Relaxed point defects in AsSb3Ga4 (I-42m)

Each is one defect in a periodic cell, named by the atoms that it adds and removes. Nearby atoms may have rearranged, and its site needn't be the most stable one. Unless it was free, the lattice is the bulk crystal's, which may come from another functional.

One As vacancy (As5Ga24Sb18, charge -3), loosely relaxed in r2SCAN+rVV10:
47
Lattice="2.9962 -8.9887 -5.9816 2.9962 8.9887 -5.9816 8.9887 -2.9962 5.9816" pbc="T T T"
Sb 5.911 -2.907 -9.05
Ga 7.583 -1.611 -7.472
Ga 4.403 1.584 -7.474
Ga 4.469 -4.437 -7.437
As 3.004 -3.027 -5.962
As 9.02 -2.999 -5.975
Sb 5.982 -0.018 -6.005
As 8.98 2.984 -5.982
Sb 5.94 -6.066 -5.896
Ga 4.06 -8.026 -4.934
Ga 13.924 -3.948 -4.902
Ga 7.574 -4.451 -4.573
Ga 4.408 4.502 -4.561
Ga 4.409 -1.575 -4.521
Ga 10.472 -1.573 -4.517
Ga 7.541 1.564 -4.545
Sb 3.08 -6.113 -3.078
Sb 5.93 -8.933 -3.034
Sb 8.997 -6.009 -2.951
Sb 12.045 -3.079 -3.032
Sb 6.005 -3.013 -2.981
Sb 9.006 0.024 -2.981
Sb 5.986 3.03 -3.003
Sb 2.945 -0.034 -2.947
Ga 4.496 -4.583 -1.47
Ga 4.529 1.462 -1.458
Ga 7.433 -7.498 -1.437
Ga 10.583 -4.548 -1.412
Ga 7.421 -1.413 -1.422
Ga 10.544 1.504 -1.417
Ga 7.466 4.533 -1.414
Ga 0.997 -0.909 -1.213
Sb 2.854 -2.84 -0.082
Sb 9.154 -9.137 -0.036
Sb 8.988 -2.984 0.044
As 5.97 0.01 0.01
As 11.996 0.028 -0.024
Sb 9.064 3.061 0.148
Ga 10.567 -7.454 1.497
Ga 7.389 -4.609 1.478
Ga 4.524 -1.431 1.461
Ga 10.599 -1.37 1.475
Ga 7.431 1.399 1.463
Sb 6.035 -2.98 3.033
Sb 9.043 -5.914 3.054
Sb 8.948 -0.09 3.094
Ga 7.966 -2.079 4.759

One As vacancy (As5Ga24Sb18, charge +1), loosely relaxed in r2SCAN+rVV10:
47
Lattice="2.9962 -8.9887 -5.9816 2.9962 8.9887 -5.9816 8.9887 -2.9962 5.9816" pbc="T T T"
Sb 5.92 -2.85 -9.192
Sb 9.012 -0.051 -8.928
Sb 5.904 3.046 -8.919
Ga 4.375 -4.326 -7.558
Ga 7.477 -1.623 -7.451
Ga 4.341 1.498 -7.44
Sb 6.038 -5.88 -6.093
As 8.995 -2.983 -6.028
Sb 5.96 -0.008 -5.98
Sb 12.009 -0.039 -5.972
As 8.974 2.978 -5.955
Sb 5.986 5.983 -5.922
Ga 13.84 -4.031 -5.105
Ga 7.608 -4.377 -4.548
Ga 4.402 -1.592 -4.519
Ga 10.391 -1.562 -4.534
Ga 7.536 1.558 -4.538
Ga 4.379 4.393 -4.537
Ga 4.708 -7.228 -4.289
Sb 12.075 -3.044 -3.175
Sb 8.987 -5.987 -2.985
Sb 5.995 -3.001 -2.989
Sb 8.949 -0.018 -2.987
Sb 5.947 2.959 -2.983
Sb 11.939 2.955 -2.98
Sb 2.926 -0.055 -2.92
Sb 9.001 5.943 -2.931
Ga 10.609 -4.53 -1.509
Ga 7.427 -7.406 -1.435
Ga 4.592 -4.575 -1.447
Ga 1.333 -1.496 -1.373
Ga 7.407 -1.436 -1.42
Ga 4.555 1.369 -1.433
Ga 10.5 1.387 -1.419
Ga 7.394 4.488 -1.427
Ga 10.621 -10.886 -1.155
As 11.987 -5.958 -0.032
Sb 9.012 -3 -0.018
As 6.01 -0.001 0.031
As 11.952 -0.037 -0.003
Sb 9.04 3.012 0.059
Ga 10.57 -7.387 1.391
Ga 7.418 -4.572 1.437
Ga 4.609 -1.425 1.463
Ga 10.548 -1.437 1.485
Ga 7.434 1.37 1.543
Sb 8.94 -0.164 3.147

One As vacancy (As5Ga24Sb18, charge -1), loosely relaxed in r2SCAN+rVV10:
47
Lattice="2.9962 -8.9887 -5.9816 2.9962 8.9887 -5.9816 8.9887 -2.9962 5.9816" pbc="T T T"
Sb 5.92 -2.867 -9.166
Ga 4.456 -4.359 -7.496
Ga 7.53 -1.557 -7.519
Ga 4.407 1.546 -7.508
As 9.025 -2.954 -6.066
Sb 6.004 -5.934 -5.962
As 3.011 -2.968 -5.983
Sb 5.956 -0.01 -5.989
Sb 5.982 5.986 -5.96
As 8.993 3.005 -5.928
Ga 13.817 -4.118 -5.156
Ga 4.173 -7.837 -5.115
Ga 7.612 -4.354 -4.608
Ga 10.436 -1.553 -4.561
Ga 4.402 4.406 -4.556
Ga 4.381 -1.553 -4.482
Ga 7.545 1.553 -4.544
Sb 12.097 -3.07 -3.178
Sb 5.885 -8.897 -3.107
Sb 3.066 -6.113 -3.118
Sb 8.99 -5.966 -2.998
Sb 6.01 -2.992 -2.987
Sb 8.985 -0.013 -2.983
Sb 5.973 2.97 -2.982
Sb 2.895 -0.054 -2.821
Sb 12.054 3.087 -2.813
Sb 9.1 6.001 -2.843
Ga 7.368 -7.395 -1.501
Ga 4.57 -4.633 -1.514
Ga 10.62 -4.535 -1.493
Ga 7.416 -1.428 -1.401
Ga 4.546 1.431 -1.401
Ga 10.541 1.419 -1.422
Ga 7.446 4.501 -1.44
Ga 10.77 -10.839 -0.981
Ga 1.184 -1.17 -0.962
Sb 9.025 -8.951 0.014
Sb 9.028 -2.992 0.01
As 11.977 -0.044 -0.01
As 5.963 -0.042 0.058
Sb 8.986 2.937 0.099
Ga 10.59 -7.38 1.497
Ga 7.467 -4.579 1.505
Ga 4.556 -1.468 1.538
Ga 10.571 -1.427 1.529
Ga 7.388 1.335 1.526
Sb 8.941 -0.123 3.174

One As vacancy (As5Ga24Sb18, charge -2, atomic moments summing to 0.6 μB), loosely relaxed in r2SCAN+rVV10:
47
Lattice="2.9962 -8.9887 -5.9816 2.9962 8.9887 -5.9816 8.9887 -2.9962 5.9816" pbc="T T T"
Sb 5.925 -2.884 -9.111
Ga 4.453 -4.393 -7.474
Ga 7.561 -1.573 -7.497
Ga 4.411 1.569 -7.487
As 3.006 -2.999 -5.974
As 9.019 -2.972 -6.018
Sb 5.972 -0.013 -5.994
As 8.989 2.99 -5.962
Sb 5.964 -5.998 -5.934
Ga 4.121 -7.946 -5.001
Ga 13.84 -4.025 -4.994
Ga 7.592 -4.407 -4.594
Ga 4.411 4.462 -4.567
Ga 4.397 -1.567 -4.504
Ga 10.454 -1.552 -4.545
Ga 7.543 1.565 -4.542
Sb 5.925 -8.914 -3.069
Sb 3.079 -6.11 -3.095
Sb 12.052 -3.06 -3.089
Sb 8.996 -5.99 -2.977
Sb 6.012 -3.004 -2.987
Sb 8.998 0.014 -2.984
Sb 5.978 3.01 -2.993
Sb 2.927 -0.041 -2.895
Sb 9.055 5.99 -2.91
Ga 7.411 -7.453 -1.463
Ga 4.535 -4.605 -1.489
Ga 10.594 -4.543 -1.445
Ga 7.424 -1.418 -1.418
Ga 4.538 1.448 -1.432
Ga 10.543 1.466 -1.413
Ga 7.451 4.52 -1.42
Ga 10.865 -11.02 -1.095
Ga 1.073 -1.003 -1.095
Sb 9.107 -9.061 -0.027
Sb 9.004 -2.986 0.032
Sb 2.911 -2.906 -0.048
As 5.973 -0.012 0.028
As 11.989 -0.003 -0.018
Sb 9.025 3.003 0.132
Ga 10.576 -7.426 1.495
Ga 7.426 -4.607 1.49
Ga 4.543 -1.448 1.488
Ga 10.588 -1.394 1.5
Ga 7.413 1.358 1.5
Sb 9.053 -5.911 3.108
Sb 8.945 -0.125 3.143

One As vacancy (As5Ga24Sb18, charge -4, atomic moments summing to 0.6 μB), relaxed in r2SCAN+rVV10:
47
Lattice="2.9962 -8.9887 -5.9816 2.9962 8.9887 -5.9816 8.9887 -2.9962 5.9816" pbc="T T T"
Sb 5.917 -2.924 -9.047
Ga 7.591 -1.605 -7.487
Ga 4.4 1.594 -7.492
Ga 4.47 -4.448 -7.441
As 3.009 -3.018 -5.972
As 9.027 -2.992 -5.993
Sb 5.984 -0.013 -6.02
As 8.989 2.992 -5.984
Sb 5.934 -6.074 -5.896
Ga 3.995 -8.02 -4.97
Ga 13.973 -3.984 -4.943
Ga 7.576 -4.446 -4.587
Ga 7.542 1.568 -4.55
Ga 4.414 4.479 -4.551
Ga 10.475 -1.561 -4.53
Ga 4.397 -1.55 -4.515
Sb 5.906 -8.921 -3.075
Sb 3.079 -6.097 -3.092
Sb 12.065 -3.078 -3.069
Sb 8.993 -6.003 -2.966
Sb 6 -3.015 -2.996
Sb 9 0.015 -2.986
Sb 5.983 3.013 -2.995
Sb 2.912 -0.065 -2.914
Ga 4.503 -4.591 -1.458
Ga 4.523 1.435 -1.451
Ga 7.409 -7.492 -1.444
Ga 10.594 -4.541 -1.435
Ga 7.414 -1.42 -1.425
Ga 10.552 1.496 -1.429
Ga 7.485 4.553 -1.446
Ga 10.977 -11.006 -1.092
Ga 0.985 -0.978 -1.076
Sb 9.104 -9.071 -0.053
Sb 2.909 -2.906 -0.076
Sb 8.991 -2.989 0.039
As 5.972 0 0.015
As 11.986 0.011 -0.014
Sb 9.064 3.069 0.117
Ga 10.544 -7.434 1.493
Ga 7.39 -4.598 1.499
Ga 4.532 -1.458 1.476
Ga 10.586 -1.385 1.501
Ga 7.451 1.409 1.452
Sb 9.056 -5.904 3.066
Sb 6.082 -2.929 3.058
Sb 8.928 -0.082 3.089

One Sb vacancy (As6Ga24Sb17, charge +3), relaxed in r2SCAN+rVV10:
47
Lattice="2.9962 -8.9887 -5.9816 2.9962 8.9887 -5.9816 8.9887 -2.9962 5.9816" pbc="T T T"
Sb 5.99 -2.99 -8.965
Sb 8.981 0.01 -8.916
Ga 4.386 -4.42 -7.477
Ga 7.557 -1.603 -7.411
Ga 4.183 1.346 -7.159
Sb 6.001 -5.923 -6.02
As 3.028 -2.958 -6.034
As 9 -2.986 -5.989
Sb 11.963 -0.064 -6.042
Sb 6.045 -0.005 -5.942
As 9.039 2.94 -5.93
Sb 5.938 5.998 -5.928
Ga 4.664 -7.794 -4.815
Ga 7.609 -4.418 -4.546
Ga 13.585 -4.449 -4.544
Ga 4.383 -1.554 -4.515
Ga 10.358 -1.54 -4.535
Ga 7.556 1.599 -4.474
Ga 4.419 4.396 -4.468
Sb 12.009 -2.959 -3.08
Sb 9.029 -5.972 -3.021
Sb 5.985 -3.016 -3.048
Sb 2.988 0.019 -2.993
Sb 8.95 -0.021 -2.972
Sb 8.988 5.972 -2.998
Sb 11.994 2.94 -2.934
Sb 5.995 3.006 -2.948
Ga 10.584 -10.576 -1.499
Ga 7.451 -7.36 -1.484
Ga 10.568 -4.516 -1.472
Ga 1.451 -1.43 -1.474
Ga 7.375 -1.442 -1.415
Ga 4.573 1.403 -1.438
Ga 10.506 1.385 -1.426
Ga 7.426 4.58 -1.423
Ga 4.818 -4.34 -1.154
Sb 8.991 -2.994 -0.005
As 5.975 -0.001 0.002
As 11.964 0.042 0.039
Sb 8.992 3.002 -0.003
As 11.96 5.956 -0.048
Ga 10.318 -7.188 1.143
Ga 7.41 1.423 1.416
Ga 7.459 -4.574 1.465
Ga 4.584 -1.414 1.454
Ga 10.54 -1.424 1.455
Sb 8.968 0.006 2.959

One Sb vacancy (As6Ga24Sb17, charge -3), relaxed in r2SCAN+rVV10:
47
Lattice="2.9962 -8.9887 -5.9816 2.9962 8.9887 -5.9816 8.9887 -2.9962 5.9816" pbc="T T T"
Sb 6.016 -2.954 -9.002
Ga 4.779 2.166 -7.806
Ga 4.463 -4.371 -7.411
Ga 7.569 -1.482 -7.439
Sb 5.931 0.123 -6.111
As 8.993 -2.96 -6.006
As 3.022 2.962 -6.012
As 3.054 -8.856 -5.873
Sb 5.984 -5.979 -5.935
As 2.986 -3.114 -5.869
Sb 12.003 -0.037 -5.941
Ga 7.549 -4.347 -4.553
Ga 4.463 -1.552 -4.6
Ga 7.58 1.525 -4.568
Ga 4.404 4.438 -4.585
Ga 13.554 -4.322 -4.527
Ga 10.443 -1.638 -4.492
Ga 4.025 -6.856 -4.209
Sb 5.843 -8.812 -3.072
Sb 8.982 -5.949 -2.961
Sb 5.886 -3.08 -2.966
Sb 2.974 -0.035 -2.982
Sb 8.979 -0.039 -2.966
Sb 5.972 2.973 -3.009
Sb 12.105 -2.892 -2.862
Ga 4.241 -5.145 -1.867
Ga 7.372 -1.5 -1.453
Ga 7.392 4.564 -1.458
Ga 10.545 -10.617 -1.416
Ga 7.4 -7.435 -1.408
Ga 10.645 -4.594 -1.399
Ga 1.376 -1.435 -1.369
Ga 4.541 1.408 -1.425
Ga 10.57 1.42 -1.408
Sb 3.048 -3.128 -0.156
As 5.962 -5.986 -0.027
Sb 9.01 -3.025 0.027
As 5.984 -0.022 0.014
Sb 8.985 3.032 0.021
Ga 7.471 -4.687 1.44
Ga 4.455 -1.45 1.383
Ga 10.572 -1.389 1.461
Ga 7.398 1.436 1.475
Ga 10.929 -8.02 1.688
Sb 9.151 -6.164 2.978
Sb 5.994 -3.024 2.959
Sb 8.977 0.008 3.029

One Sb vacancy (As6Ga24Sb17, charge +1), relaxed in r2SCAN+rVV10:
47
Lattice="2.9962 -8.9887 -5.9816 2.9962 8.9887 -5.9816 8.9887 -2.9962 5.9816" pbc="T T T"
Sb 5.991 -2.956 -9.021
Ga 4.447 -4.372 -7.458
Ga 7.587 -1.546 -7.49
Ga 4.235 1.393 -7.252
As 3.019 -8.906 -5.984
Sb 5.953 -5.979 -5.992
As 8.989 -2.967 -6.027
Sb 6.032 -0.01 -5.97
As 9.021 2.939 -5.952
As 2.981 -3.105 -5.944
Sb 5.912 6.02 -5.948
Ga 7.579 -4.419 -4.609
Ga 13.59 -4.38 -4.605
Ga 4.346 -1.588 -4.574
Ga 10.407 -1.54 -4.597
Ga 4.083 -7.165 -4.465
Ga 7.55 1.582 -4.487
Ga 4.407 4.392 -4.505
Sb 5.978 -3.007 -3.066
Sb 11.966 -3.016 -3.053
Sb 5.822 -8.795 -3.046
Sb 8.995 -5.971 -3.027
Sb 2.984 0.005 -2.999
Sb 8.983 -0.029 -2.992
Sb 5.971 2.993 -2.955
Ga 10.53 -10.58 -1.468
Ga 7.434 -7.415 -1.478
Ga 1.377 -1.419 -1.482
Ga 10.568 1.45 -1.491
Ga 7.424 4.592 -1.459
Ga 10.57 -4.628 -1.406
Ga 7.395 -1.442 -1.428
Ga 4.543 1.402 -1.421
Ga 4.749 -4.377 -1.222
Sb 9.038 -8.969 0.008
Sb 9.003 -3.015 -0.003
As 5.984 0.004 0
As 11.956 0.032 0
Sb 9.003 3.018 -0.033
Ga 4.51 -1.349 1.45
Ga 7.433 1.438 1.423
Ga 7.516 -4.65 1.466
Ga 10.534 -1.414 1.462
Ga 10.992 -7.914 1.582
Sb 9.2 -6.197 2.92
Sb 5.99 -3.008 2.94
Sb 8.978 0.022 2.994

One Sb vacancy (As6Ga24Sb17, charge -1), relaxed in r2SCAN+rVV10:
47
Lattice="2.9962 -8.9887 -5.9816 2.9962 8.9887 -5.9816 8.9887 -2.9962 5.9816" pbc="T T T"
Sb 6.03 -2.893 -8.96
Ga 4.468 -4.359 -7.473
Ga 7.632 -1.464 -7.408
Ga 4.95 2.016 -7.372
Sb 5.987 -5.975 -6.022
As 3.003 -3.049 -5.993
As 9.012 -2.954 -5.961
As 8.931 2.93 -5.97
As 3.078 3.027 -5.953
Sb 5.936 5.986 -6.011
Sb 6.026 -0.006 -5.908
Ga 3.989 -7.068 -4.57
Ga 7.518 -4.378 -4.558
Ga 13.582 -4.309 -4.53
Ga 4.419 -1.656 -4.53
Ga 10.468 -1.557 -4.497
Ga 4.405 4.477 -4.475
Ga 7.622 1.498 -4.44
Sb 5.791 -8.746 -3.092
Sb 9.049 -5.897 -3.022
Sb 2.979 -0.048 -3.01
Sb 5.991 2.988 -2.974
Sb 5.739 -3.288 -2.914
Sb 12.241 -2.731 -2.899
Sb 8.955 -0.114 -2.875
Ga 10.504 -10.589 -1.515
Ga 7.407 -7.355 -1.502
Ga 10.688 -4.462 -1.455
Ga 1.354 -1.46 -1.48
Ga 4.545 1.386 -1.458
Ga 4.022 -5.081 -1.419
Ga 7.275 -1.608 -1.419
Ga 10.594 1.398 -1.408
Ga 7.409 4.572 -1.422
As 11.968 -11.921 -0.055
Sb 8.973 -8.985 -0.058
Sb 8.998 -3.032 0.032
As 5.972 -0.016 -0.003
Sb 9.032 3.041 0.012
Ga 10.967 -7.896 1.412
Ga 7.45 -4.697 1.43
Ga 4.457 -1.363 1.414
Ga 10.606 -1.405 1.43
Ga 7.429 1.442 1.421
Sb 9.159 -6.241 2.904
Sb 5.947 -3.022 2.92
Sb 9.003 0.015 2.968

One Sb vacancy (As6Ga24Sb17, charge -2, atomic moments summing to 0.6 μB), relaxed in r2SCAN+rVV10:
47
Lattice="2.9962 -8.9887 -5.9816 2.9962 8.9887 -5.9816 8.9887 -2.9962 5.9816" pbc="T T T"
Sb 6.022 -2.921 -8.981
Ga 4.879 2.059 -7.574
Ga 4.472 -4.367 -7.443
Ga 7.594 -1.478 -7.413
As 3.007 -8.892 -5.958
Sb 5.977 -5.981 -5.968
As 9.007 -2.958 -5.982
Sb 5.98 0.049 -5.99
As 3.059 2.994 -5.979
As 8.934 2.969 -5.995
As 3.003 -3.065 -5.945
Ga 7.534 -4.362 -4.556
Ga 13.562 -4.319 -4.53
Ga 4.446 -1.606 -4.549
Ga 10.461 -1.589 -4.504
Ga 7.607 1.513 -4.498
Ga 4.409 4.463 -4.526
Ga 3.971 -6.977 -4.397
Sb 5.804 -8.776 -3.071
Sb 9.016 -5.934 -3.001
Sb 2.975 -0.041 -2.991
Sb 5.982 2.981 -2.988
Sb 5.82 -3.185 -2.932
Sb 12.165 -2.814 -2.888
Sb 8.973 -0.077 -2.919
Ga 4.095 -5.129 -1.68
Ga 10.518 -10.601 -1.468
Ga 7.4 -7.392 -1.455
Ga 10.657 -4.527 -1.439
Ga 7.327 -1.55 -1.436
Ga 1.375 -1.448 -1.412
Ga 4.541 1.399 -1.439
Ga 10.591 1.402 -1.406
Ga 7.403 4.568 -1.439
Sb 3.006 -3.068 -0.087
Sb 9.001 -8.991 -0.007
Sb 9.006 -3.028 0.031
As 5.976 -0.019 0.007
Sb 9.013 3.032 0.011
Ga 7.458 -4.696 1.429
Ga 4.449 -1.398 1.405
Ga 10.592 -1.398 1.445
Ga 7.422 1.431 1.443
Ga 10.965 -7.904 1.522
Sb 9.16 -6.2 2.948
Sb 5.967 -3.021 2.938
Sb 8.995 0.01 3.001

One Sb vacancy (As6Ga24Sb17, charge -4, atomic moments summing to 0.6 μB), relaxed in r2SCAN+rVV10:
47
Lattice="2.9962 -8.9887 -5.9816 2.9962 8.9887 -5.9816 8.9887 -2.9962 5.9816" pbc="T T T"
Sb 6.006 -2.984 -8.994
Ga 4.878 2.096 -7.887
Ga 4.453 -4.387 -7.377
Ga 7.59 -1.529 -7.436
Sb 5.958 0.093 -6.118
As 3.067 2.949 -6.072
As 9.002 -2.995 -5.994
As 3.039 -8.888 -5.879
Sb 5.913 -6.028 -5.862
As 2.982 -3.062 -5.89
Ga 4.482 -1.548 -4.602
Ga 7.584 1.543 -4.592
Ga 4.405 4.443 -4.614
Ga 7.53 -4.382 -4.546
Ga 13.541 -4.353 -4.534
Ga 10.466 -1.616 -4.522
Ga 3.92 -7.007 -4.046
Sb 5.905 -8.877 -3.04
Sb 8.973 -5.967 -2.952
Sb 5.891 -3.075 -2.959
Sb 2.979 -0.023 -2.994
Sb 8.992 -0.02 -2.99
Sb 5.963 2.974 -3.024
Sb 12.093 -2.9 -2.888
Ga 4.122 -5.087 -1.932
Ga 7.376 -1.471 -1.475
Ga 7.397 4.555 -1.473
Ga 10.538 -10.6 -1.385
Ga 7.415 -7.466 -1.37
Ga 10.643 -4.576 -1.422
Ga 1.358 -1.42 -1.383
Ga 4.507 1.445 -1.409
Ga 10.588 1.426 -1.426
Sb 3.046 -3.093 -0.159
As 5.925 -5.959 -0.082
Sb 9.001 -3.003 0.01
As 5.977 -0.009 0
Sb 8.976 3.005 0.009
Sb 9.08 -8.962 0.112
Ga 7.434 -4.672 1.416
Ga 4.474 -1.449 1.398
Ga 10.593 -1.37 1.43
Ga 7.393 1.426 1.477
Ga 11.03 -7.896 1.845
Sb 9.108 -6.1 2.959
Sb 6.003 -3.009 2.963
Sb 8.983 0 3.028

One Ga vacancy (As6Ga23Sb18, charge -3), relaxed in r2SCAN+rVV10:
47
Lattice="2.9962 -8.9887 -5.9816 2.9962 8.9887 -5.9816 8.9887 -2.9962 5.9816" pbc="T T T"
Sb 5.992 -2.974 -8.954
Ga 7.687 -1.511 -7.511
Ga 4.494 1.689 -7.504
Ga 4.513 -4.466 -7.34
As 3.008 -3.006 -5.975
As 9.007 -2.989 -5.996
Sb 6.006 0.005 -6.046
As 2.999 2.995 -5.987
As 3.136 -8.859 -5.851
Sb 5.841 -6.129 -5.743
Ga 7.541 -4.452 -4.624
Ga 13.631 -4.369 -4.609
Ga 10.451 -1.582 -4.551
Ga 7.558 1.588 -4.572
Ga 4.434 -1.548 -4.546
Ga 4.412 4.452 -4.54
Sb 5.802 -8.811 -3.199
Sb 3.184 -6.195 -3.211
Sb 8.959 -5.994 -2.982
Sb 5.995 -3.021 -3.005
Sb 12.033 -2.997 -2.993
Sb 2.995 -0.007 -2.953
Sb 8.987 -0.004 -3.013
Sb 5.967 2.981 -2.988
Ga 7.358 -7.538 -1.508
Ga 4.457 -4.631 -1.528
Ga 10.587 -4.585 -1.456
Ga 7.423 4.568 -1.456
Ga 10.616 -10.661 -1.38
Ga 1.323 -1.378 -1.386
Ga 7.395 -1.419 -1.443
Ga 10.557 1.429 -1.441
Ga 4.493 1.501 -1.342
As 5.984 -6.003 -0.073
Sb 9.032 -8.984 -0.016
Sb 2.999 -2.977 -0.029
Sb 8.998 -3 -0.005
As 5.965 -0.01 0.01
Sb 8.983 2.994 0.022
Ga 7.391 -4.605 1.418
Ga 10.639 -7.477 1.519
Ga 4.496 -1.373 1.526
Ga 10.565 -1.414 1.472
Ga 7.402 1.403 1.468
Sb 9.002 -5.999 2.967
Sb 6.005 -2.989 2.967
Sb 8.991 0 3.039

One Ga vacancy (As6Ga23Sb18, charge -2, atomic moments summing to 0.6 μB), loosely relaxed in r2SCAN+rVV10:
47
Lattice="2.9962 -8.9887 -5.9816 2.9962 8.9887 -5.9816 8.9887 -2.9962 5.9816" pbc="T T T"
Sb 5.983 -2.996 -8.954
Ga 7.63 -1.512 -7.501
Ga 4.482 1.652 -7.483
Ga 4.509 -4.478 -7.338
As 3.013 -3.013 -5.971
As 9.016 -2.975 -6.021
Sb 5.99 -0.006 -6.007
As 3.003 3.001 -5.992
As 3.111 -8.889 -5.855
Sb 5.855 -6.134 -5.724
Ga 7.551 -4.429 -4.647
Ga 13.604 -4.386 -4.598
Ga 7.553 1.577 -4.557
Ga 4.423 -1.565 -4.523
Ga 10.435 -1.583 -4.546
Ga 4.414 4.44 -4.54
Sb 3.199 -6.199 -3.154
Sb 5.814 -8.794 -3.15
Sb 8.973 -5.974 -2.999
Sb 6.01 -3.022 -3.005
Sb 12.017 -3.003 -2.986
Sb 3.001 0.004 -2.955
Sb 8.983 -0.004 -3.004
Sb 5.967 2.981 -2.987
Ga 7.371 -7.467 -1.498
Ga 4.507 -4.619 -1.51
Ga 10.579 -4.586 -1.451
Ga 7.422 4.565 -1.472
Ga 10.618 -10.648 -1.406
Ga 1.339 -1.376 -1.408
Ga 7.403 -1.427 -1.448
Ga 10.553 1.422 -1.444
Ga 4.499 1.504 -1.352
Sb 9.005 -9.002 -0.031
As 5.985 -5.993 -0.029
Sb 2.983 -2.995 -0.039
Sb 9.004 -2.991 -0.004
As 5.98 0.004 0.001
Sb 8.985 2.998 0.008
Ga 7.412 -4.587 1.417
Ga 10.632 -7.494 1.466
Ga 4.491 -1.367 1.454
Ga 10.576 -1.415 1.461
Ga 7.411 1.413 1.461
Sb 9.009 -6.014 2.981
Sb 5.99 -2.976 2.97
Sb 9.002 0.004 3.026

One interstitial As atom (As7Ga24Sb18, charge +1), loosely relaxed in r2SCAN+rVV10:
49
Lattice="2.9962 -8.9887 -5.9816 2.9962 8.9887 -5.9816 8.9887 -2.9962 5.9816" pbc="T T T"
Sb 6.019 -3.023 -9.008
Sb 8.962 0.012 -8.983
Ga 4.654 1.537 -7.563
Ga 4.43 -4.461 -7.495
Ga 7.596 -1.624 -7.433
As 3.47 3.177 -6.192
Sb 6.008 -5.993 -6.046
As 9.013 -3.022 -5.987
As 14.955 -3 -5.965
Sb 6.044 -0.049 -5.995
As 8.906 2.969 -6.004
Sb 11.891 0.019 -5.94
Ga 4.465 -7.561 -4.61
Ga 7.481 -4.337 -4.588
Ga 4.344 -1.569 -4.642
Ga 13.563 -4.43 -4.512
Ga 10.369 -1.59 -4.506
Ga 7.578 1.53 -4.521
Ga 4.634 4.561 -4.539
Sb 3.079 -5.952 -3.128
Sb 5.881 -2.954 -3.085
Sb 8.843 -5.83 -2.953
Sb 12.018 -2.96 -2.994
Sb 3.019 -0.018 -2.985
Sb 6.041 2.989 -3.006
Sb 11.953 2.987 -3.019
Sb 8.901 5.986 -2.993
Sb 9.006 -0.022 -2.941
Ga 4.552 -4.549 -1.474
Ga 10.587 -4.521 -1.461
Ga 1.332 -1.394 -1.476
Ga 7.278 -1.408 -1.521
Ga 4.586 1.45 -1.475
Ga 7.364 -7.397 -1.444
Ga 10.628 1.374 -1.394
Ga 7.431 4.513 -1.401
Ga 10.38 -10.669 -1.302
As 11.954 -6.02 -0.092
Sb 8.719 -3.161 -0.083
Sb 3.068 -2.861 -0.074
As 5.969 0.071 -0.004
Sb 9.028 2.963 0.044
As 9.083 -0.705 0.758
Ga 11.301 -1.255 1.287
Ga 10.537 -7.396 1.4
Ga 4.577 -1.331 1.435
Ga 7.262 -4.658 1.507
Ga 7.25 1.591 1.502
Sb 8.605 0.079 3.203

One interstitial As atom (As7Ga24Sb18, charge +3), loosely relaxed in r2SCAN+rVV10:
49
Lattice="2.9962 -8.9887 -5.9816 2.9962 8.9887 -5.9816 8.9887 -2.9962 5.9816" pbc="T T T"
Sb 6.01 -3.032 -8.997
Sb 8.982 -0.003 -8.955
Ga 7.535 -1.529 -7.392
Ga 4.497 1.534 -7.414
Ga 4.5 -4.51 -7.302
As 8.946 -2.973 -5.984
As 3.047 2.94 -6.002
Sb 5.984 5.997 -5.976
Sb 6.082 -6.062 -5.927
Sb 6.015 0.008 -5.932
Sb 11.981 0.007 -5.927
Ga 13.74 -4.266 -4.656
Ga 4.422 -1.585 -4.56
Ga 10.371 -1.579 -4.555
Ga 4.453 4.367 -4.576
Ga 4.442 -7.532 -4.474
Ga 7.564 -4.377 -4.545
Ga 7.623 1.587 -4.533
As 11.975 -6 -3.215
Sb 2.99 -5.97 -2.989
Sb 8.985 -5.962 -2.986
Sb 5.95 -3.035 -2.997
Sb 11.982 -3.007 -3.012
Sb 2.981 -0.018 -3.035
Sb 8.996 -0.01 -2.966
Sb 6.03 2.994 -2.985
Sb 8.979 6.001 -2.968
Ga 1.456 -1.425 -1.458
Ga 7.381 -1.444 -1.492
Ga 10.652 1.339 -1.454
Ga 4.556 1.406 -1.515
Ga 10.506 -10.516 -1.423
Ga 7.421 -7.458 -1.399
Ga 4.553 -4.582 -1.41
Ga 7.363 4.631 -1.42
Ga 10.446 -4.451 -1.312
As 5.886 -0.095 -0.098
As 0.124 0.136 -0.096
Sb 9.048 3.018 -0.054
As 6.01 -5.985 -0.016
As 11.953 -5.984 -0.024
Sb 8.878 -2.922 0.085
Ga 7.265 1.295 1.321
Ga 10.594 -1.418 1.409
Ga 10.543 -7.396 1.473
Ga 7.363 -4.591 1.486
Ga 4.526 -1.445 1.482
Sb 8.977 -5.962 3.008
Sb 8.996 0.006 2.959
